Relaxed structures: F-43m CuI(111)A on R-3m B(10-11)

4 cells of CuI(111)A on 3 of B(10-11), with [1-10] along [2-31-1]; the film is strained by +4.0% and +0.2% in the plane and −1.4% along its normal. The learned potential PET-MAD placed the film on the substrate, for up to three pairs of terminations. DFT then relaxed up to 6 Å on each side of the interface, with the rest of the substrate held and the rest of the film rigid, and the same atoms of each slab alone.

The interface (144 B, 28 Cu and 28 I atoms), relaxed in r2SCAN+rVV10:
200
Lattice="-7.344 -4.4025 0 7.344 -4.4025 0 0 0 51.2" pbc="T T F"
B -4.895 -3.325 6.826
B 0.001 -3.325 6.826
B 4.897 -3.325 6.826
B -2.446 -6.132 6.874
B 2.45 -6.132 6.874
B 0.002 -1.73 6.874
B -0.899 -6.924 7.263
B 0.896 -6.925 7.262
B -3.347 -2.522 7.263
B -1.552 -2.523 7.262
B 1.549 -2.522 7.263
B 3.344 -2.523 7.262
B -5.786 -3.996 8.121
B -4.008 -3.996 8.123
B -0.89 -3.996 8.121
B 0.888 -3.996 8.123
B 4.006 -3.996 8.121
B 5.784 -3.996 8.123
B -3.322 -5.492 8.187
B -1.572 -5.492 8.189
B 1.574 -5.492 8.187
B 3.324 -5.492 8.189
B -0.874 -1.09 8.187
B 0.876 -1.09 8.189
B -1.005 -6.967 9.054
B 1.007 -6.967 9.053
B -3.453 -2.564 9.054
B -1.441 -2.565 9.053
B 1.443 -2.564 9.054
B 3.455 -2.565 9.053
B -4.896 -3.492 9.538
B 0 -3.492 9.538
B 4.896 -3.492 9.538
B -2.448 -6.112 9.624
B 2.448 -6.112 9.624
B 0 -1.71 9.624
B 0.001 -6.441 10.66
B -2.447 -2.038 10.66
B 2.449 -2.038 10.66
B -4.896 -4.636 10.753
B 0 -4.636 10.753
B 4.896 -4.636 10.753
B -3.453 -5.583 11.237
B -1.443 -5.583 11.237
B 1.443 -5.583 11.237
B 3.453 -5.583 11.237
B -1.005 -1.181 11.237
B 1.005 -1.181 11.237
B -0.871 -7.053 12.083
B 0.871 -7.053 12.083
B -3.319 -2.65 12.083
B -1.577 -2.65 12.083
B 1.577 -2.65 12.083
B 3.319 -2.65 12.083
B -5.767 -4.156 12.163
B -4.025 -4.156 12.163
B -0.871 -4.156 12.163
B 0.871 -4.156 12.163
B 4.025 -4.156 12.163
B 5.767 -4.156 12.163
B -3.453 -5.625 13.01
B -1.443 -5.625 13.01
B 1.443 -5.625 13.01
B 3.453 -5.625 13.01
B -1.005 -1.223 13.01
B 1.005 -1.223 13.01
B 0 -6.568 13.512
B -2.448 -2.166 13.512
B 2.448 -2.166 13.512
B -4.896 -4.781 13.604
B 0 -4.781 13.604
B 4.896 -4.781 13.604
B -2.448 -5.066 14.659
B 2.448 -5.066 14.659
B 0 -0.664 14.659
B 0 -7.682 14.75
B -2.448 -3.279 14.75
B 2.448 -3.279 14.75
B -5.901 -4.222 15.252
B -3.891 -4.222 15.252
B -1.005 -4.222 15.252
B 1.005 -4.222 15.252
B 3.891 -4.222 15.252
B 5.901 -4.222 15.252
B -3.319 -5.691 16.099
B -1.577 -5.691 16.099
B 1.577 -5.691 16.099
B 3.319 -5.691 16.099
B -0.871 -1.289 16.099
B 0.871 -1.289 16.099
B -0.871 -7.197 16.179
B 0.871 -7.197 16.179
B -3.319 -2.795 16.179
B -1.577 -2.795 16.179
B 1.577 -2.795 16.179
B 3.319 -2.795 16.179
B -5.901 -4.264 17.026
B -3.891 -4.264 17.026
B -1.005 -4.264 17.026
B 1.005 -4.264 17.026
B 3.891 -4.264 17.026
B 5.901 -4.264 17.026
B -2.448 -5.209 17.526
B 2.454 -5.197 17.531
B -0.007 -0.803 17.513
B -0.001 -7.82 17.62
B -2.445 -3.421 17.621
B 2.445 -3.417 17.622
B -4.864 -3.682 18.637
B -0.008 -3.722 18.683
B 4.884 -3.711 18.7
B -0.028 -1.945 18.723
B -2.436 -6.32 18.768
B 2.456 -6.293 18.784
B 1.021 -7.259 19.207
B 1.439 -2.879 19.212
B -1.018 -7.264 19.261
B -3.449 -2.856 19.291
B -1.448 -2.862 19.26
B 3.466 -2.864 19.292
B -5.75 -4.332 19.985
B -4.028 -4.334 20.112
B 5.761 -4.31 20.139
B 0.892 -1.426 20.052
B -3.302 -5.831 20.183
B -1.549 -5.819 20.196
B 1.555 -5.847 20.231
B -0.862 -4.294 20.174
B 0.874 -4.313 20.174
B 4.019 -4.323 20.207
B -0.868 -1.416 20.166
B 3.317 -5.845 20.264
B 0.918 -7.362 20.962
B -0.909 -7.3 21.031
B -1.531 -2.864 21.048
B 1.533 -2.856 20.984
B -3.351 -2.932 21.072
B 3.383 -2.853 21.076
B -4.999 -3.922 21.514
B 0.09 -1.945 21.528
B 2.416 -6.617 21.556
B -2.406 -6.404 21.603
B 4.919 -3.708 21.568
B 0.014 -3.647 21.557
Cu -5.082 -5.751 22.527
Cu -7.02 -4.417 22.531
Cu 0.088 -4.494 23.42
I -2.367 -5.293 23.579
I 5.304 -4.873 23.634
I 1.692 -6.526 23.997
I 1.634 -2.769 24.558
Cu 5.284 -4.028 26.09
Cu 1.86 -6.414 26.613
Cu 1.74 -2.131 27.013
I -0.665 -6.555 27.349
Cu -1.828 -4.303 27.251
I -4.379 -4.296 27.426
I 3.102 -4.352 27.52
I -0.806 -2.002 27.469
Cu -0.727 -6.539 30.052
Cu -4.399 -4.338 30.052
Cu 2.945 -4.338 30.052
Cu -0.727 -2.137 30.052
I -3.209 -6.541 30.858
I -6.881 -4.34 30.858
I 0.463 -4.34 30.858
I -3.209 -2.138 30.858
Cu -3.175 -6.539 33.461
Cu -6.847 -4.338 33.461
Cu 0.497 -4.338 33.461
Cu -3.175 -2.137 33.461
I 1.687 -6.541 34.266
I -1.985 -4.34 34.266
I 5.359 -4.34 34.266
I 1.687 -2.138 34.266
Cu 1.721 -6.539 36.869
Cu -1.951 -4.338 36.869
Cu 5.393 -4.338 36.869
Cu 1.721 -2.137 36.869
I -0.761 -6.541 37.675
I -4.433 -4.34 37.675
I 2.911 -4.34 37.675
I -0.761 -2.138 37.675
Cu -0.727 -6.539 40.277
Cu -4.399 -4.338 40.277
Cu 2.945 -4.338 40.277
Cu -0.727 -2.137 40.277
I 0.447 -4.338 41.012
I -3.222 -6.545 41.052
I -6.907 -4.338 41.052
I -3.222 -2.131 41.051
Cu -4.504 -4.329 43.626
Cu 0.426 -4.338 43.579
Cu -3.277 -6.527 43.697
Cu -6.981 -4.33 43.699
Cu -3.283 -2.13 43.69
I 1.557 -6.512 44.538
I 5.236 -4.331 44.485
I 1.554 -2.156 44.535
I -2.021 -4.332 44.551

The strained slab of F-43m CuI(111)A alone (28 Cu and 28 I atoms), relaxed in r2SCAN+rVV10:
56
Lattice="-7.344 -4.4025 0 7.344 -4.4025 0 0 0 34.56" pbc="T T F"
I 1.883 -6.093 6.952
I 5.518 -3.979 6.981
I -1.668 -3.914 7.036
I 2.056 -1.771 7.078
Cu 0.716 -8.324 7.349
Cu -4.127 -3.753 7.763
Cu -0.503 -1.673 7.753
Cu 1.672 -6.633 9.447
Cu -2.196 -4.452 9.467
Cu 5.44 -4.358 9.509
Cu 1.496 -2.279 9.535
I -0.796 -6.486 10.485
I -4.553 -4.368 10.54
I 2.89 -4.335 10.48
I -0.888 -2.159 10.541
Cu -0.819 -6.45 13.109
Cu -4.491 -4.249 13.109
Cu 2.853 -4.249 13.109
Cu -0.819 -2.048 13.109
I -3.301 -6.452 13.915
I -6.973 -4.25 13.915
I 0.371 -4.25 13.915
I -3.301 -2.049 13.915
Cu -3.267 -6.45 16.518
Cu -6.939 -4.249 16.518
Cu 0.405 -4.249 16.518
Cu -3.267 -2.048 16.518
I 1.595 -6.452 17.323
I -2.077 -4.25 17.323
I 5.267 -4.25 17.323
I 1.595 -2.049 17.323
Cu 1.629 -6.45 19.926
Cu -2.043 -4.249 19.926
Cu 5.301 -4.249 19.926
Cu 1.629 -2.048 19.926
I -0.853 -6.452 20.732
I -4.525 -4.25 20.732
I 2.819 -4.25 20.732
I -0.853 -2.049 20.732
Cu -0.819 -6.45 23.334
Cu -4.491 -4.249 23.334
Cu 2.853 -4.249 23.334
Cu -0.819 -2.048 23.334
I -3.313 -6.456 24.109
I -6.998 -4.249 24.109
I 0.356 -4.249 24.07
I -3.313 -2.042 24.108
Cu 0.335 -4.248 26.637
Cu -4.596 -4.24 26.683
Cu -3.375 -2.041 26.747
Cu -3.369 -6.437 26.754
Cu -7.073 -4.241 26.756
I 5.145 -4.242 27.542
I 1.466 -6.423 27.595
I -2.113 -4.243 27.608
I 1.463 -2.067 27.592

The interface (144 B, 28 Cu and 28 I atoms), relaxed in r2SCAN+rVV10:
200
Lattice="-7.344 -4.4025 0 7.344 -4.4025 0 0 0 53.76" pbc="T T F"
B -4.895 -3.325 6.714
B 0.001 -3.325 6.714
B 4.897 -3.325 6.714
B -2.446 -6.132 6.762
B 2.45 -6.132 6.762
B 0.002 -1.73 6.762
B 0.896 -6.925 7.149
B -1.552 -2.523 7.149
B 3.344 -2.523 7.149
B -0.899 -6.924 7.151
B -3.347 -2.522 7.151
B 1.549 -2.522 7.151
B -5.786 -3.996 8.009
B -4.008 -3.996 8.01
B -0.89 -3.996 8.009
B 0.888 -3.996 8.01
B 4.006 -3.996 8.009
B 5.784 -3.996 8.01
B -3.322 -5.492 8.075
B -1.572 -5.492 8.076
B 1.574 -5.492 8.075
B 3.324 -5.492 8.076
B -0.874 -1.09 8.075
B 0.876 -1.09 8.076
B -1.005 -6.967 8.941
B 1.007 -6.967 8.941
B -3.453 -2.564 8.941
B -1.441 -2.565 8.941
B 1.443 -2.564 8.941
B 3.455 -2.565 8.941
B -4.896 -3.492 9.425
B 0 -3.492 9.425
B 4.896 -3.492 9.425
B -2.448 -6.112 9.512
B 2.448 -6.112 9.512
B 0 -1.71 9.512
B 0.001 -6.441 10.548
B -2.447 -2.038 10.548
B 2.449 -2.038 10.548
B -4.896 -4.636 10.641
B 0 -4.636 10.641
B 4.896 -4.636 10.641
B -3.453 -5.583 11.124
B -1.443 -5.583 11.124
B 1.443 -5.583 11.124
B 3.453 -5.583 11.124
B -1.005 -1.181 11.124
B 1.005 -1.181 11.124
B -0.871 -7.053 11.971
B 0.871 -7.053 11.971
B -3.319 -2.65 11.971
B -1.577 -2.65 11.971
B 1.577 -2.65 11.971
B 3.319 -2.65 11.971
B -5.767 -4.156 12.051
B -4.025 -4.156 12.051
B -0.871 -4.156 12.051
B 0.871 -4.156 12.051
B 4.025 -4.156 12.051
B 5.767 -4.156 12.051
B -3.453 -5.625 12.898
B -1.443 -5.625 12.898
B 1.443 -5.625 12.898
B 3.453 -5.625 12.898
B -1.005 -1.223 12.898
B 1.005 -1.223 12.898
B 0 -6.568 13.4
B -2.448 -2.166 13.4
B 2.448 -2.166 13.4
B -4.896 -4.781 13.491
B 0 -4.781 13.491
B 4.896 -4.781 13.491
B -2.448 -5.066 14.546
B 2.448 -5.066 14.546
B 0 -0.664 14.546
B 0 -7.682 14.638
B -2.448 -3.279 14.638
B 2.448 -3.279 14.638
B -5.901 -4.222 15.14
B -3.891 -4.222 15.14
B -1.005 -4.222 15.14
B 1.005 -4.222 15.14
B 3.891 -4.222 15.14
B 5.901 -4.222 15.14
B -3.319 -5.691 15.987
B -1.577 -5.691 15.987
B 1.577 -5.691 15.987
B 3.319 -5.691 15.987
B -0.871 -1.289 15.987
B 0.871 -1.289 15.987
B -0.871 -7.197 16.067
B 0.871 -7.197 16.067
B -3.319 -2.795 16.067
B -1.577 -2.795 16.067
B 1.577 -2.795 16.067
B 3.319 -2.795 16.067
B -5.901 -4.264 16.913
B -3.891 -4.264 16.913
B -1.005 -4.264 16.913
B 1.005 -4.264 16.913
B 3.891 -4.264 16.913
B 5.901 -4.264 16.913
B -2.448 -5.202 17.412
B 2.448 -5.205 17.413
B 0 -0.802 17.412
B 0.001 -7.819 17.508
B -2.448 -3.415 17.507
B 2.447 -3.417 17.507
B 4.895 -3.695 18.536
B -4.893 -3.697 18.567
B -0.001 -3.698 18.565
B -2.449 -6.319 18.654
B 2.451 -6.314 18.658
B -0.001 -1.913 18.653
B -1.002 -7.259 19.128
B 1.011 -7.257 19.136
B -3.449 -2.856 19.13
B -1.446 -2.857 19.126
B 1.439 -2.854 19.134
B 3.45 -2.856 19.131
B -5.768 -4.314 20.027
B -4.019 -4.316 20.031
B -0.875 -4.317 20.027
B 0.875 -4.314 20.025
B 4.023 -4.309 19.993
B 5.771 -4.309 19.991
B -3.332 -5.835 20.067
B -1.564 -5.836 20.064
B 1.566 -5.823 20.085
B 3.333 -5.823 20.084
B -0.885 -1.421 20.077
B 0.883 -1.419 20.079
B -0.889 -7.293 20.923
B 0.918 -7.289 20.925
B -3.351 -2.879 20.922
B -1.545 -2.879 20.918
B 1.531 -2.884 20.923
B 3.34 -2.889 20.928
B -4.892 -3.661 21.348
B -0.003 -3.662 21.345
B 4.898 -3.637 21.254
B 2.45 -6.479 21.418
B -0.002 -2.077 21.407
B -2.446 -6.402 21.482
I -2.366 -5.203 23.327
Cu -2.436 -6.261 25.615
I 2.503 -6.176 26.232
I 2.349 -1.789 26.187
I 6.141 -3.993 26.328
I -1.148 -3.967 26.491
Cu -6.032 -3.95 27.182
Cu -2.424 -1.779 27.2
Cu 1.359 -3.996 27.288
Cu 1.583 -6.206 28.697
Cu 1.61 -1.738 28.677
Cu 5.301 -4.04 28.79
Cu -2.063 -3.917 28.881
I -0.795 -6.174 29.77
I -4.467 -3.973 29.77
I 2.877 -3.973 29.77
I -0.795 -1.771 29.77
Cu -0.761 -6.172 32.373
Cu -4.433 -3.971 32.373
Cu 2.911 -3.971 32.373
Cu -0.761 -1.77 32.373
I 0.429 -8.375 33.178
I -3.243 -6.174 33.178
I 4.101 -6.174 33.178
I 0.429 -3.973 33.178
Cu 0.463 -8.373 35.781
Cu -3.209 -6.172 35.781
Cu 4.135 -6.172 35.781
Cu 0.463 -3.971 35.781
I 1.653 -6.174 36.587
I -2.019 -3.973 36.587
I 5.325 -3.973 36.587
I 1.653 -1.771 36.587
Cu 1.687 -6.172 39.19
Cu -1.985 -3.971 39.19
Cu 5.359 -3.971 39.19
Cu 1.687 -1.77 39.19
I -0.795 -6.174 39.995
I -4.467 -3.973 39.995
I 2.877 -3.973 39.995
I -0.795 -1.771 39.995
Cu -0.809 -6.122 42.579
Cu 2.779 -3.975 42.578
Cu -0.807 -1.816 42.58
I 0.265 -8.37 43.363
I -3.282 -6.248 43.389
I 4.067 -6.096 43.396
I 0.346 -3.97 43.402
Cu -4.503 -3.971 43.476
Cu -3.833 -5.277 45.713
Cu -6.045 -3.974 45.734
Cu -3.826 -2.682 45.717
Cu 0.349 -3.977 45.983
I 1.495 -6.12 46.932
I 1.48 -1.825 46.931
I -2.05 -3.989 46.989

The strained slab of F-43m CuI(111)A alone (28 Cu and 28 I atoms), relaxed in r2SCAN+rVV10:
56
Lattice="-7.344 -4.4025 0 7.344 -4.4025 0 0 0 38.4" pbc="T T F"
I -2.184 -6.17 7.208
Cu -2.45 -6.154 9.618
I 2.388 -1.762 10.418
I 2.455 -6.165 10.511
I -1.235 -3.968 10.602
I 6.101 -3.954 10.6
Cu -6.095 -3.974 11.337
Cu 1.257 -3.954 11.362
Cu -2.42 -1.762 11.353
Cu 1.526 -6.17 12.919
Cu 1.559 -1.758 12.859
Cu 5.244 -4.034 13.011
Cu -2.102 -3.889 13.01
I -0.836 -6.163 13.974
I -4.508 -3.962 13.974
I 2.836 -3.962 13.974
I -0.836 -1.761 13.974
Cu -0.801 -6.162 16.576
Cu -4.473 -3.961 16.576
Cu 2.871 -3.961 16.576
Cu -0.801 -1.759 16.576
I 0.388 -8.365 17.382
I -3.284 -6.163 17.382
I 4.06 -6.163 17.382
I 0.388 -3.962 17.382
Cu 0.423 -8.363 19.985
Cu -3.249 -6.162 19.985
Cu 4.095 -6.162 19.985
Cu 0.423 -3.961 19.985
I 1.612 -6.163 20.791
I -2.06 -3.962 20.791
I 5.284 -3.962 20.791
I 1.612 -1.761 20.791
Cu 1.647 -6.162 23.393
Cu -2.025 -3.961 23.393
Cu 5.319 -3.961 23.393
Cu 1.647 -1.759 23.393
I -0.836 -6.163 24.199
I -4.508 -3.962 24.199
I 2.836 -3.962 24.199
I -0.836 -1.761 24.199
Cu -0.85 -6.111 26.783
Cu 2.738 -3.965 26.782
Cu -0.848 -1.806 26.784
I 0.224 -8.36 27.567
I -3.322 -6.237 27.592
I 4.026 -6.085 27.6
I 0.305 -3.96 27.605
Cu -4.544 -3.961 27.68
Cu -3.874 -5.267 29.917
Cu -6.086 -3.963 29.938
Cu -3.867 -2.671 29.921
Cu 0.308 -3.966 30.187
I 1.454 -6.109 31.136
I 1.44 -1.815 31.135
I -2.09 -3.978 31.193
